Relaxed point defects in HgCa15O16 (Im-3m)

Each is one defect in a periodic cell, named by the atoms that it adds and removes. Nearby atoms may have rearranged, and its site needn't be the most stable one. Unless it was free, the lattice is the bulk crystal's, which may come from another functional.

One O vacancy (Ca30Hg2O31, charge +2), loosely relaxed in r2SCAN:
63
Lattice="0 0 -9.5954 0 9.5954 0 9.5954 0 0" pbc="T T T"
O 4.788 4.801 -7.275
O 0.038 0.004 -7.193
O 4.753 0.004 -7.241
Ca 7.207 0.004 -7.187
O 2.398 2.366 -7.232
Ca 4.8 2.409 -7.192
O 7.198 2.393 -7.208
Ca 9.594 2.408 -7.194
O 0.013 4.801 -7.214
Ca 2.41 4.799 -7.16
Ca 7.19 4.802 -7.184
Ca 0 7.196 -7.194
O 2.4 7.233 -7.234
Ca 4.802 7.194 -7.191
O 7.199 7.21 -7.208
Ca 2.401 0.002 -7.051
O 2.392 0.001 -4.8
Ca 4.835 0.003 -4.799
O 7.202 0.003 -4.799
Ca 9.563 0.003 -4.801
O 4.787 2.325 -4.8
O 0.011 2.387 -4.8
Ca 2.408 2.436 -4.798
Ca 7.189 2.417 -4.799
O 2.327 4.798 -4.798
Hg 4.823 4.8 -4.799
O 7.261 4.801 -4.8
Ca 9.581 4.8 -4.8
O 0.013 7.214 -4.8
Ca 2.41 7.16 -4.801
Ca 7.19 7.184 -4.799
O 4.788 7.276 -4.799
Ca 2.399 0.004 -2.549
O 0.037 0.002 -2.408
O 4.751 0.002 -2.355
Ca 7.206 0.004 -2.412
Ca -0.001 2.405 -2.406
O 2.4 2.368 -2.365
Ca 4.803 2.407 -2.408
O 7.199 2.393 -2.391
O 0.012 4.8 -2.386
Ca 2.409 4.8 -2.436
Ca 7.189 4.801 -2.417
O 2.399 7.235 -2.367
Ca 4.802 7.192 -2.407
O 7.199 7.21 -2.391
Ca 9.593 7.194 -2.407
O 4.787 4.8 -2.323
Ca 4.944 0.002 0
O 7.152 0.003 -0.001
Hg 9.533 0.003 -0.004
O 0.038 2.406 -0.002
O 4.753 2.356 -0.002
Ca 7.207 2.412 -0.002
Ca 2.401 2.549 -0.001
O 2.391 4.801 -0.001
Ca 4.835 4.799 -0.002
O 7.201 4.8 -0.002
Ca 9.562 4.801 -0.002
Ca 2.4 7.052 -0.002
O 0.037 7.196 -0.003
O 4.752 7.242 -0.002
Ca 7.206 7.188 -0.002

One O vacancy (Ca30Hg2O31, charge +1, atomic moments summing to 0.6 μB), loosely relaxed in r2SCAN:
63
Lattice="0 0 -9.5954 0 9.5954 0 9.5954 0 0" pbc="T T T"
O 4.784 4.801 -7.272
O 4.754 0.004 -7.237
Ca 7.228 0.004 -7.208
O 2.395 2.379 -7.219
Ca 4.794 2.405 -7.197
O 7.189 2.398 -7.203
Ca 9.588 2.399 -7.202
O 0.001 4.8 -7.196
Ca 2.398 4.8 -7.167
Ca 7.187 4.802 -7.191
O 2.395 7.22 -7.22
Ca 4.795 7.198 -7.197
O 7.19 7.206 -7.204
Ca 9.589 7.203 -7.202
O 0.006 0.003 -7.105
Ca 2.379 0.002 -7.077
O 2.401 0.001 -4.799
Ca 4.829 0.003 -4.798
O 7.186 0.003 -4.8
Ca 9.561 0.003 -4.799
O 4.784 2.327 -4.8
O 0.001 2.404 -4.8
Ca 2.398 2.431 -4.799
Ca 7.186 2.41 -4.799
O 2.333 4.799 -4.799
Hg 4.817 4.8 -4.799
O 7.253 4.8 -4.799
Ca 9.582 4.801 -4.8
O 0.002 7.197 -4.8
Ca 2.398 7.167 -4.8
Ca 7.187 7.192 -4.8
O 4.785 7.273 -4.799
O 0.006 0.002 -2.494
Ca 2.378 0.002 -2.52
O 4.753 0.003 -2.36
Ca 7.228 0.004 -2.391
O 2.395 2.38 -2.379
Ca 4.795 2.404 -2.403
O 7.19 2.398 -2.396
Ca 9.589 2.399 -2.399
O 0.002 4.8 -2.403
Ca 2.398 4.8 -2.431
Ca 7.187 4.802 -2.409
O 2.394 7.22 -2.38
Ca 4.794 7.198 -2.402
O 7.189 7.205 -2.396
Ca 9.588 7.202 -2.399
O 4.785 4.801 -2.326
Hg 0.295 0.002 -0.002
Ca 4.931 0.003 0
O 7.183 0.002 -0.002
O 4.754 2.361 -0.002
Ca 7.228 2.391 -0.002
O 0.006 2.494 -0.002
Ca 2.379 2.522 -0.001
O 2.401 4.8 -0.001
Ca 4.828 4.8 -0.002
O 7.186 4.8 -0.002
Ca 9.561 4.8 -0.002
O 0.006 7.105 -0.003
Ca 2.379 7.079 -0.002
O 4.754 7.238 -0.002
Ca 7.228 7.209 -0.002

One Ca vacancy (Ca29Hg2O32, charge -1, atomic moments summing to 0.9 μB), loosely relaxed in r2SCAN:
63
Lattice="0 0 -9.5954 0 9.5954 0 9.5954 0 0" pbc="T T T"
O 4.796 4.801 -7.282
O 9.593 4.8 -7.322
Ca 2.372 0.005 -7.206
O 4.794 0.004 -7.202
Ca 7.216 0.003 -7.205
O 9.593 0.003 -7.16
O 2.402 2.411 -7.194
Ca 4.8 2.41 -7.193
O 7.198 2.409 -7.191
Ca 2.345 4.803 -7.186
Ca 7.244 4.8 -7.182
O 2.405 7.194 -7.194
Ca 4.802 7.193 -7.192
O 7.2 7.192 -7.192
Ca 0.003 2.457 -7.143
Ca 0.006 7.144 -7.143
Ca 0.002 0.003 -4.802
O 2.42 0.004 -4.802
Ca 4.8 0.004 -4.803
O 7.179 0.002 -4.801
O 4.796 2.32 -4.801
O 9.593 2.279 -4.8
Ca 2.345 2.419 -4.804
Ca 7.244 2.417 -4.8
O 2.664 4.801 -4.804
Hg 4.797 4.801 -4.801
O 6.929 4.801 -4.799
Ca 2.346 7.185 -4.803
Ca 7.245 7.183 -4.801
O 4.795 7.282 -4.801
O 9.593 7.322 -4.798
Ca 0.002 2.453 -2.456
Ca 0.001 7.141 -2.455
Ca 2.373 0.006 -2.4
O 4.795 0.002 -2.403
Ca 7.217 0.005 -2.398
O 9.593 0.001 -2.445
O 2.402 2.412 -2.412
Ca 4.8 2.409 -2.41
O 7.197 2.412 -2.409
Ca 2.346 4.804 -2.421
Ca 7.246 4.803 -2.416
O 2.401 7.194 -2.411
Ca 4.799 7.192 -2.41
O 7.196 7.194 -2.41
O 4.795 4.801 -2.32
O 9.593 4.798 -2.278
Hg -0.001 0.004 -0.004
O 2.49 0.004 -0.005
Ca 4.798 0.005 -0.005
O 7.105 0.004 -0.004
Ca 2.374 2.399 -0.005
O 4.795 2.403 -0.003
Ca 7.217 2.398 -0.003
O 9.594 2.445 -0.003
Ca 0.002 4.803 -0.002
O 2.419 4.802 -0.005
Ca 4.799 4.803 -0.004
O 7.179 4.801 -0.002
Ca 2.373 7.205 -0.005
O 4.794 7.202 -0.003
Ca 7.216 7.205 -0.004
O 9.592 7.16 -0.001

One Hg vacancy (Ca30HgO32, charge -1, atomic moments summing to 0.8 μB), loosely relaxed in r2SCAN:
63
Lattice="0 0 -9.5954 0 9.5954 0 9.5954 0 0" pbc="T T T"
O 0.006 2.55 -9.584
Ca 7.237 7.23 -9.592
O 4.798 4.802 -7.265
Ca 2.366 0.002 -7.234
O 4.803 0.005 -7.196
Ca 0.002 2.363 -7.228
O 2.399 2.399 -7.205
Ca 4.798 2.4 -7.203
O 7.198 2.397 -7.213
O 0 4.801 -7.193
Ca 2.395 4.8 -7.204
Ca 7.201 4.798 -7.206
Ca 0 7.237 -7.247
O 2.398 7.2 -7.202
Ca 4.799 7.206 -7.208
O 7.198 7.198 -7.196
Ca 7.239 9.594 -7.229
O 0.007 0.003 -7.061
Ca 0.002 0.001 -4.807
O 2.408 0.006 -4.799
Ca 4.799 0.002 -4.803
O 7.19 0.004 -4.797
O 4.799 2.338 -4.8
O 0.002 2.408 -4.788
Ca 2.396 2.401 -4.806
Ca 7.203 2.399 -4.813
Ca 0.002 4.799 -4.803
O 2.338 4.803 -4.801
Hg 4.799 4.801 -4.802
O 7.261 4.801 -4.803
O 0.001 7.19 -4.807
Ca 2.395 7.206 -4.801
Ca 7.202 7.205 -4.796
O 4.798 7.263 -4.804
O 9.591 0.002 -2.552
O 4.795 0.004 -2.409
Ca 7.232 0.004 -2.36
O 2.398 2.396 -2.405
Ca 4.799 2.399 -2.396
O 7.199 2.401 -2.412
O 0.002 4.8 -2.412
Ca 2.396 4.797 -2.398
Ca 7.203 4.802 -2.4
Ca 0.004 7.238 -2.365
O 2.401 7.197 -2.4
Ca 4.801 7.205 -2.402
O 7.2 7.202 -2.395
Ca 2.359 9.594 -2.364
Ca 0.001 2.363 -2.346
O 4.799 4.802 -2.34
O 2.542 0.009 0.001
Ca 4.797 0.001 -0.005
Ca 2.36 2.371 -0.008
O 4.802 2.406 -0.002
Ca 7.242 2.362 -0.016
Ca 0.002 4.801 -0.005
O 2.408 4.805 -0.003
Ca 4.799 4.799 -0.005
O 7.19 4.795 -0.005
O 9.592 7.053 -0.009
Ca 2.356 7.239 -0.003
O 4.796 7.192 -0.007
O 7.052 9.592 0

One interstitial O atom (Ca30Hg2O33, charge -2), loosely relaxed in r2SCAN:
65
Lattice="0 0 -9.5954 0 9.5954 0 9.5954 0 0" pbc="T T T"
Ca 2.401 2.398 -9.588
O 4.751 2.442 -9.594
O 2.445 4.748 -9.594
Ca 4.806 4.803 -9.587
O 8.47 8.468 -8.473
O 4.773 4.769 -7.256
Ca 2.399 0.011 -7.173
O 4.791 0 -7.189
Ca 7.215 0.014 -7.217
Ca 0.013 2.394 -7.175
O 2.437 2.434 -7.19
Ca 4.804 2.394 -7.2
O 7.195 2.405 -7.194
O 0.004 4.788 -7.188
Ca 2.397 4.8 -7.201
Ca 7.187 4.785 -7.185
Ca 0.016 7.214 -7.216
O 2.408 7.192 -7.195
Ca 4.788 7.182 -7.183
O 7.025 7.023 -7.023
O 0.23 0.224 -6.84
O 7.19 0.001 -4.791
O 4.796 2.329 -4.795
Ca 2.396 2.391 -4.801
Ca 7.2 2.392 -4.804
O 2.334 4.792 -4.795
Hg 4.806 4.802 -4.804
O 7.257 4.769 -4.771
Ca 9.589 4.804 -4.806
O 0.005 7.186 -4.792
Ca 2.398 7.196 -4.803
Ca 7.187 7.184 -4.786
O 4.773 7.254 -4.77
Ca 4.808 9.584 -4.806
Ca 0.003 0.001 -4.734
O 0 2.443 -4.749
O 2.445 9.591 -4.749
O 0.016 0.012 -2.449
Ca 7.178 0.012 -2.397
O 2.404 2.401 -2.404
Ca 4.802 2.391 -2.394
O 7.191 2.434 -2.437
Ca 9.589 2.395 -2.398
O 0 4.746 -2.445
Ca 2.397 4.798 -2.394
Ca 7.202 4.8 -2.396
Ca 0.013 7.174 -2.398
O 2.436 7.188 -2.437
Ca 4.803 7.196 -2.396
O 7.194 7.192 -2.407
Ca 2.399 9.586 -2.399
O 4.75 9.59 -2.444
O 4.797 4.792 -2.332
O 6.838 0.229 -0.228
O 0.23 6.837 -0.23
Hg 0.052 0.048 -0.045
O 2.445 0.015 -0.016
O 0.018 2.445 -0.015
Ca 7.178 2.398 -0.014
Ca 0.003 4.731 -0.002
O 7.189 4.789 -0.003
Ca 2.399 7.173 -0.014
O 4.792 7.187 -0.002
Ca 7.215 7.21 -0.016
Ca 4.732 9.594 -0.002

One interstitial O atom (Ca30Hg2O33, charge -1, atomic moments summing to 0.9 μB), loosely relaxed in r2SCAN:
65
Lattice="0 0 -9.5954 0 9.5954 0 9.5954 0 0" pbc="T T T"
Ca 2.432 2.442 -9.586
O 4.769 2.425 -9.583
Ca 7.195 2.438 -9.585
O 0.026 2.47 -9.594
Ca 0.009 4.739 -9.585
O 2.443 4.763 -9.589
Ca 4.789 4.776 -9.582
O 7.182 4.766 -9.59
O 4.784 7.171 -9.588
Ca 4.713 9.579 -9.579
O 8.334 8.685 -8.934
Ca 9.543 7.289 -7.326
Ca 0.011 2.37 -7.161
O 2.418 2.41 -7.187
Ca 4.807 2.383 -7.18
O 7.202 2.394 -7.179
Ca 2.373 4.811 -7.183
O 4.78 4.774 -7.247
Ca 7.196 4.783 -7.163
O 9.586 4.782 -7.182
O 2.398 7.201 -7.194
Ca 4.793 7.176 -7.164
O 4.785 9.579 -7.177
Ca 7.217 9.59 -7.228
Ca 2.39 -0.001 -7.144
O 7.117 7.099 -7.1
O 0.115 0.082 -6.921
O 2.435 0.001 -4.77
O 4.802 2.324 -4.783
O 0.008 2.422 -4.766
Ca 2.406 2.405 -4.795
Ca 7.205 2.375 -4.793
O 2.334 4.795 -4.789
Hg 4.8 4.792 -4.796
O 7.255 4.772 -4.777
Ca 9.589 4.82 -4.812
Ca 2.371 7.193 -4.811
O 4.782 7.246 -4.779
Ca 7.204 7.186 -4.784
O 9.59 7.187 -4.778
Ca 4.821 9.579 -4.795
O 7.193 9.584 -4.767
Ca 9.59 9.577 -4.743
O 0.017 0.004 -2.464
Ca 0.003 2.399 -2.406
O 2.409 2.395 -2.398
Ca 4.811 2.383 -2.387
O 7.202 2.401 -2.409
O 0 4.765 -2.423
Ca 2.396 4.797 -2.398
Ca 7.201 4.774 -2.412
O 2.413 7.192 -2.416
Ca 4.787 7.182 -2.409
O 7.184 7.172 -2.386
Ca 2.419 9.584 -2.436
O 4.779 9.581 -2.414
Ca 7.205 9.581 -2.351
O 4.798 4.784 -2.328
Ca 0.004 7.182 -2.336
Hg 0.316 0.155 -0.065
O 6.824 0.246 -0.096
O 0.198 6.878 -0.064
O 2.495 0.026 -0.011
Ca 7.126 7.08 -0.027
Ca 2.411 7.155 0.001

One interstitial Ca atom (Ca31Hg2O32, charge +2), relaxed in r2SCAN:
65
Lattice="0 0 -9.5954 0 9.5954 0 9.5954 0 0" pbc="T T T"
O 4.79 2.391 -9.577
Ca 7.163 2.382 -9.592
Ca 2.498 2.497 -9.553
O 9.564 2.519 -9.561
O 2.395 4.788 -9.577
Ca 9.586 4.79 -9.586
Ca 2.386 7.158 -9.592
O 2.522 9.559 -9.559
Ca 4.793 9.583 -9.586
Ca 8.617 8.615 -8.618
O 4.813 4.811 -7.265
O 7.292 7.288 -7.291
O 4.747 0.005 -7.164
O 2.397 2.393 -7.19
Ca 4.765 2.436 -7.162
O 7.17 2.408 -7.169
Ca 9.593 2.382 -7.161
O 0.008 4.745 -7.164
Ca 2.438 4.761 -7.162
Ca 7.189 4.777 -7.188
O 2.411 7.166 -7.169
Ca 4.78 7.186 -7.188
Ca 2.385 9.589 -7.16
O 0.025 0.023 -7.05
Ca 6.963 0.152 -6.962
Ca 0.155 6.961 -6.962
O 4.785 2.325 -4.784
Ca 2.397 2.393 -4.787
Ca 7.164 2.436 -4.764
O 9.578 2.392 -4.79
Ca 0 4.756 -4.759
O 2.329 4.781 -4.783
Hg 4.792 4.789 -4.791
O 7.264 4.811 -4.813
Ca 2.438 7.161 -4.764
Ca 7.189 7.186 -4.78
O 4.814 7.262 -4.813
O 2.395 9.575 -4.789
Ca 4.76 9.592 -4.759
Ca 9.587 9.583 -4.792
O 7.165 0.005 -4.746
O 0.008 7.161 -4.746
Ca 9.555 2.497 -2.499
Ca 2.499 9.551 -2.499
O 9.56 9.559 -2.522
O 2.359 2.355 -2.358
Ca 4.789 2.393 -2.395
O 7.192 2.393 -2.396
Ca 2.397 4.784 -2.394
Ca 7.163 4.761 -2.438
O 9.578 4.788 -2.395
O 2.397 7.188 -2.396
Ca 4.765 7.16 -2.439
O 7.17 7.166 -2.411
Ca 9.593 7.159 -2.384
O 4.79 9.575 -2.394
Ca 7.162 9.589 -2.385
O 4.785 4.782 -2.327
Hg 0.527 0.522 -0.526
Ca 6.962 6.959 -0.155
O 7.051 0.023 -0.025
O 7.166 4.743 -0.007
Ca 4.76 4.756 0.001
O 0.027 7.049 -0.025
O 4.747 7.162 -0.007

One interstitial Ca atom (Ca31Hg2O32, charge +1, atomic moments summing to 0.8 μB), relaxed in r2SCAN:
65
Lattice="0 0 -9.5954 0 9.5954 0 9.5954 0 0" pbc="T T T"
O 4.804 2.402 -9.581
Ca 7.203 2.369 -9.594
Ca 2.468 2.467 -9.578
O 9.59 2.627 -9.59
O 2.406 4.801 -9.581
Ca 9.59 4.806 -9.589
O 9.592 7.015 -9.59
Ca 2.373 7.199 -9.594
O 2.629 9.585 -9.587
Ca 4.808 9.589 -9.591
O 7.018 9.587 -9.588
Ca 8.587 8.584 -8.587
O 4.808 4.805 -7.259
O 7.254 7.25 -7.252
Ca -0.001 2.368 -7.203
O 2.397 2.395 -7.195
Ca 4.761 2.428 -7.176
O 7.17 2.401 -7.169
Ca 2.431 4.759 -7.176
Ca 7.188 4.771 -7.187
O 2.404 7.167 -7.168
Ca 4.774 7.184 -7.187
Ca 2.373 9.592 -7.203
O 4.746 0.002 -7.149
O 0.006 4.742 -7.148
Ca 6.957 0.146 -6.957
Ca 0.15 6.955 -6.958
O 9.591 9.588 -7.018
O 4.791 2.329 -4.79
Ca 2.394 2.389 -4.796
Ca 7.178 2.428 -4.76
O 9.582 2.403 -4.804
Ca 0.001 4.749 -4.751
O 2.333 4.787 -4.79
Hg 4.786 4.783 -4.786
O 7.258 4.805 -4.807
Ca 2.431 7.173 -4.76
Ca 7.189 7.185 -4.773
O 4.809 7.256 -4.807
O 2.405 9.578 -4.804
Ca 4.753 9.593 -4.751
Ca 9.59 9.587 -4.809
O 7.15 0.002 -4.744
O 0.006 7.146 -4.744
O 9.59 9.587 -2.63
Ca 9.579 2.467 -2.469
Ca 2.469 9.576 -2.471
O 2.389 2.385 -2.388
Ca 4.797 2.39 -2.392
O 7.196 2.394 -2.396
Ca 2.394 4.794 -2.392
Ca 7.178 4.758 -2.43
O 9.582 4.801 -2.405
Ca 0 7.2 -2.371
O 2.397 7.193 -2.396
Ca 4.761 7.174 -2.431
O 7.17 7.167 -2.402
O 4.804 9.578 -2.404
Ca 7.204 9.592 -2.372
O 4.792 4.788 -2.33
Hg 0.465 0.461 -0.465
Ca 6.957 6.954 -0.148
Ca 4.753 4.749 0
O 7.151 4.741 -0.004
O 4.745 7.147 -0.005

One interstitial Hg atom (Ca30Hg3O32, charge +2), loosely relaxed in r2SCAN:
65
Lattice="0 0 -9.5954 0 9.5954 0 9.5954 0 0" pbc="T T T"
O 4.81 2.39 -9.574
Ca 7.169 2.382 -9.575
O 9.552 2.551 -9.553
O 7.163 4.739 -9.583
O 2.394 4.808 -9.572
Ca 4.777 4.772 -9.576
Ca 9.576 4.776 -9.575
Ca 2.389 7.165 -9.574
O 4.747 7.158 -9.583
O 2.553 9.549 -9.55
Ca 4.777 9.573 -9.575
Ca 2.546 2.545 -9.525
Hg 8.839 8.84 -8.837
O 2.391 2.386 -7.189
Ca 4.775 2.409 -7.154
O 7.166 2.377 -7.164
Ca 9.577 2.384 -7.167
O 9.584 4.742 -7.159
Ca 2.412 4.771 -7.152
O 4.787 4.784 -7.249
Ca 7.167 4.768 -7.167
O 2.379 7.16 -7.163
Ca 4.771 7.164 -7.166
O 7.22 7.218 -7.218
Ca 2.389 9.572 -7.166
O 4.745 9.581 -7.16
O 0.01 0.006 -7.001
Ca 7.002 0.049 -7
Ca 0.049 7.001 -7.005
O 4.777 2.309 -4.777
Ca 2.393 2.388 -4.792
Ca 7.156 2.408 -4.772
O 9.574 2.391 -4.81
O 2.313 4.773 -4.775
Hg 4.78 4.777 -4.78
O 7.247 4.785 -4.787
Ca 9.576 4.77 -4.772
Ca 2.412 7.152 -4.772
O 4.788 7.244 -4.787
Ca 7.167 7.166 -4.769
O 2.395 9.57 -4.81
Ca 4.776 9.572 -4.773
Ca 9.577 9.572 -4.776
O 9.585 7.155 -4.746
O 7.161 9.582 -4.744
O 9.551 9.549 -2.553
Ca 9.523 2.544 -2.547
Ca 2.546 9.522 -2.548
O 2.35 2.349 -2.351
Ca 4.793 2.39 -2.393
O 7.188 2.387 -2.388
Ca 2.394 4.79 -2.391
Ca 7.155 4.771 -2.411
O 9.574 4.808 -2.393
O 2.389 7.186 -2.387
Ca 4.774 7.152 -2.412
O 7.163 7.161 -2.378
Ca 9.575 7.167 -2.389
O 4.81 9.571 -2.392
Ca 7.17 9.572 -2.387
O 4.777 4.774 -2.311
Hg 0.697 0.692 -0.699
Ca 7.006 6.998 -0.05
O 7.002 0.001 -0.008
O 0.007 7.001 -0.009

One interstitial Hg atom (Ca30Hg3O32, charge +1, atomic moments summing to 0.9 μB), loosely relaxed in r2SCAN:
65
Lattice="0 0 -9.5954 0 9.5954 0 9.5954 0 0" pbc="T T T"
O 4.81 2.403 -9.576
Ca 7.189 2.364 -9.574
O 9.566 2.618 -9.568
O 7.15 4.74 -9.58
O 2.407 4.809 -9.576
Ca 4.776 4.773 -9.575
Ca 9.577 4.773 -9.576
O 9.59 6.929 -9.587
O 4.745 7.147 -9.58
Ca 2.368 7.185 -9.574
O 2.619 9.563 -9.568
Ca 4.775 9.574 -9.576
O 6.932 9.587 -9.587
Ca 2.535 2.535 -9.533
Hg 8.862 8.861 -8.864
O 2.393 2.387 -7.191
Ca 4.778 2.399 -7.159
O 7.165 2.375 -7.162
Ca 9.578 2.364 -7.189
Ca 2.402 4.771 -7.16
O 4.784 4.78 -7.24
Ca 7.169 4.761 -7.169
O 2.377 7.159 -7.162
Ca 4.764 7.165 -7.167
O 7.195 7.193 -7.194
Ca 2.367 9.571 -7.189
O 9.581 4.741 -7.147
O 4.744 9.577 -7.149
Ca 7.016 0.037 -7.014
Ca 0.038 7.015 -7.017
O 9.589 9.586 -6.933
O 4.778 2.314 -4.778
Ca 2.392 2.388 -4.8
Ca 7.161 2.398 -4.774
O 9.576 2.405 -4.811
O 2.318 4.775 -4.778
Hg 4.779 4.775 -4.778
O 7.24 4.781 -4.784
Ca 9.576 4.773 -4.775
Ca 2.403 7.158 -4.774
O 4.785 7.237 -4.784
Ca 7.17 7.166 -4.761
O 2.407 9.573 -4.812
Ca 4.777 9.572 -4.775
Ca 9.578 9.574 -4.776
O 9.582 7.146 -4.743
O 7.15 9.577 -4.742
O 9.567 9.564 -2.62
Ca 9.533 2.532 -2.534
Ca 2.534 9.532 -2.537
O 2.371 2.37 -2.372
Ca 4.8 2.389 -2.391
O 7.19 2.389 -2.391
Ca 2.394 4.798 -2.391
Ca 7.162 4.772 -2.402
O 9.577 4.807 -2.407
O 2.392 7.189 -2.39
Ca 4.777 7.157 -2.402
O 7.165 7.16 -2.375
Ca 9.577 7.186 -2.366
O 4.81 9.573 -2.406
Ca 7.189 9.572 -2.366
O 4.78 4.776 -2.316
Hg 0.678 0.675 -0.677
Ca 7.017 7.011 -0.038

O in place of one Ca atom (Ca29Hg2O33, charge -2), loosely relaxed in r2SCAN:
64
Lattice="0 0 -9.5954 0 9.5954 0 9.5954 0 0" pbc="T T T"
O 4.798 4.77 -7.35
O 9.594 4.75 -7.366
O 2.399 2.373 -7.2
Ca 4.798 2.391 -7.181
O 7.197 2.371 -7.199
Ca 0 2.456 -7.151
Ca 2.36 4.764 -7.162
Ca 7.235 4.76 -7.166
Ca 4.796 7.138 -7.177
O 2.382 7.162 -7.184
O 7.214 7.156 -7.184
O 0 9.587 -7.16
Ca 2.377 9.567 -7.197
O 4.797 9.557 -7.218
Ca 7.218 9.564 -7.195
Ca 0.002 7.078 -7.15
Ca 9.594 0.155 -4.804
O 4.801 2.215 -4.804
O 0.001 2.35 -4.801
Ca 2.381 2.422 -4.803
Ca 7.214 2.425 -4.802
O 2.643 4.753 -4.805
Hg 4.805 4.753 -4.801
O 6.97 4.765 -4.803
Ca 2.363 7.113 -4.8
Ca 7.216 7.119 -4.801
O 4.803 7.316 -4.802
O 9.567 7.625 -4.838
O 2.398 9.591 -4.804
Ca 4.795 9.569 -4.803
O 7.195 9.591 -4.805
O 0.102 6.158 -4.706
Ca 0.001 7.074 -2.472
Ca -0.001 2.448 -2.447
O 2.399 2.375 -2.408
Ca 4.796 2.395 -2.426
O 7.195 2.372 -2.407
Ca 2.35 4.767 -2.446
Ca 7.242 4.763 -2.438
Ca 4.795 7.139 -2.428
O 2.385 7.168 -2.416
O 7.212 7.161 -2.421
O 0 9.585 -2.449
Ca 2.379 9.57 -2.414
O 4.798 9.56 -2.389
Ca 7.217 9.567 -2.415
O 4.799 4.772 -2.256
O 9.592 4.734 -2.222
O 4.799 2.347 -0.005
O 0.001 2.394 -0.001
Ca 2.387 2.37 -0.007
Ca 7.21 2.368 -0.005
Ca 0 4.758 -0.001
O 2.406 4.769 -0.004
Ca 4.795 4.765 -0.006
O 7.187 4.767 -0.002
O 0.001 7.123 -0.002
Ca 2.386 7.156 -0.005
O 4.799 7.182 -0.004
Ca 7.211 7.154 -0.006
Hg 0.001 9.566 -0.006
O 2.485 9.557 -0.007
Ca 4.797 9.562 -0.006
O 7.11 9.555 -0.008

O in place of one Ca atom (Ca29Hg2O33, charge -4), loosely relaxed in r2SCAN:
64
Lattice="0 0 -9.5954 0 9.5954 0 9.5954 0 0" pbc="T T T"
O 0.019 2.397 -9.561
O 7.225 4.786 -9.568
O 0.028 7.146 -9.563
Ca 0.015 4.793 -9.528
O 2.465 4.79 -9.545
O 4.78 4.797 -7.418
O 0.031 4.781 -7.3
O 0.022 0.034 -7.202
O 2.43 2.397 -7.206
Ca 4.832 2.437 -7.163
O 7.226 2.384 -7.218
Ca 2.368 4.805 -7.179
Ca 4.842 7.147 -7.191
O 2.459 7.199 -7.242
O 7.231 7.189 -7.222
Ca 2.404 9.588 -7.204
O 4.826 9.587 -7.235
Ca 7.239 9.582 -7.192
Ca 0.023 2.461 -7.136
Ca 7.253 4.794 -7.131
Ca 0.039 7.133 -7.114
O 6.501 4.63 -4.985
O 0.245 7.558 -4.949
O 2.462 0.047 -4.813
O 7.227 0.037 -4.813
Ca 0.014 0.065 -4.806
O 4.781 2.186 -4.802
O 0.034 2.299 -4.82
Ca 2.368 2.42 -4.798
Ca 7.258 2.483 -4.804
O 2.394 4.814 -4.785
Hg 4.479 4.754 -4.85
Ca 7.285 7.022 -4.805
Ca 2.42 7.209 -4.83
O 4.816 7.344 -4.816
Ca 4.85 9.576 -4.811
O 8.564 5.477 -4.084
Ca 9.58 6.852 -2.734
O 0.028 0.038 -2.454
Ca 4.84 2.404 -2.453
Ca 0.037 2.493 -2.472
Ca 7.265 4.792 -2.548
O 2.46 2.359 -2.405
O 7.228 2.38 -2.409
Ca 2.425 4.772 -2.389
O 2.45 7.175 -2.428
Ca 4.834 7.16 -2.443
Ca 2.39 9.561 -2.425
O 4.819 9.588 -2.393
Ca 7.256 9.569 -2.425
O 4.816 4.783 -2.257
O 7.147 7.266 -2.334
O 0.266 4.647 -2.023
Hg 0.014 9.547 -0.055
O 7.125 0.004 0.001
Ca 2.4 2.401 -0.016
O 4.824 2.365 -0.014
Ca 7.238 2.401 -0.018
Ca 4.846 4.791 -0.024
Ca 2.392 7.176 -0.043
O 4.82 7.209 -0.012
Ca 7.255 7.179 -0.032
O 2.519 9.588 -0.014
Ca 4.826 9.58 -0.022

O in place of one Ca atom (Ca29Hg2O33, charge -1, atomic moments summing to 0.9 μB), loosely relaxed in r2SCAN:
64
Lattice="0 0 -9.5954 0 9.5954 0 9.5954 0 0" pbc="T T T"
O -0.001 2.391 -9.594
O 9.593 4.752 -7.367
O 4.798 4.773 -7.284
Ca 0 2.447 -7.156
O 2.402 2.374 -7.196
Ca 4.797 2.374 -7.2
O 7.192 2.375 -7.193
Ca 2.333 4.762 -7.177
Ca 7.259 4.762 -7.181
Ca 0.004 7.093 -7.17
O 2.391 7.154 -7.186
Ca 4.797 7.164 -7.194
O 7.207 7.152 -7.183
Ca 2.371 9.562 -7.202
O 4.797 9.564 -7.207
Ca 7.223 9.563 -7.202
O 9.594 9.582 -7.158
Ca 9.593 0.141 -4.806
O -0.001 2.348 -4.8
O 4.795 2.279 -4.805
Ca 2.358 2.407 -4.806
Ca 7.236 2.406 -4.803
Hg 4.806 4.749 -4.803
O 2.697 4.767 -4.806
O 6.92 4.769 -4.801
Ca 2.361 7.139 -4.801
Ca 7.223 7.139 -4.801
O 4.801 7.262 -4.802
O 9.577 7.593 -4.842
O 2.412 9.591 -4.803
Ca 4.797 9.569 -4.805
O 7.182 9.585 -4.803
O 0.105 6.133 -4.681
Ca 0.004 7.083 -2.457
O 0 9.58 -2.455
O 2.403 2.377 -2.415
Ca 4.796 2.376 -2.409
O 7.189 2.372 -2.413
Ca 9.594 2.439 -2.437
Ca 2.324 4.767 -2.433
Ca 7.265 4.76 -2.423
O 2.396 7.162 -2.418
Ca 4.797 7.165 -2.409
O 7.205 7.155 -2.424
Ca 2.372 9.564 -2.405
O 4.798 9.566 -2.404
Ca 7.223 9.561 -2.404
O 4.798 4.774 -2.322
O 9.59 4.729 -2.216
Ca 2.378 2.371 -0.009
O 4.797 2.366 -0.006
Ca 7.216 2.367 -0.007
Ca 0 4.753 0.001
O 2.425 4.775 -0.004
Ca 4.795 4.765 -0.007
O 7.167 4.771 -0.002
O 0 7.123 -0.005
Ca 2.381 7.17 -0.009
O 4.799 7.167 -0.004
Ca 7.215 7.166 -0.009
Hg 0 9.569 -0.008
O 2.488 9.565 -0.005
Ca 4.797 9.564 -0.008
O 7.107 9.56 -0.005
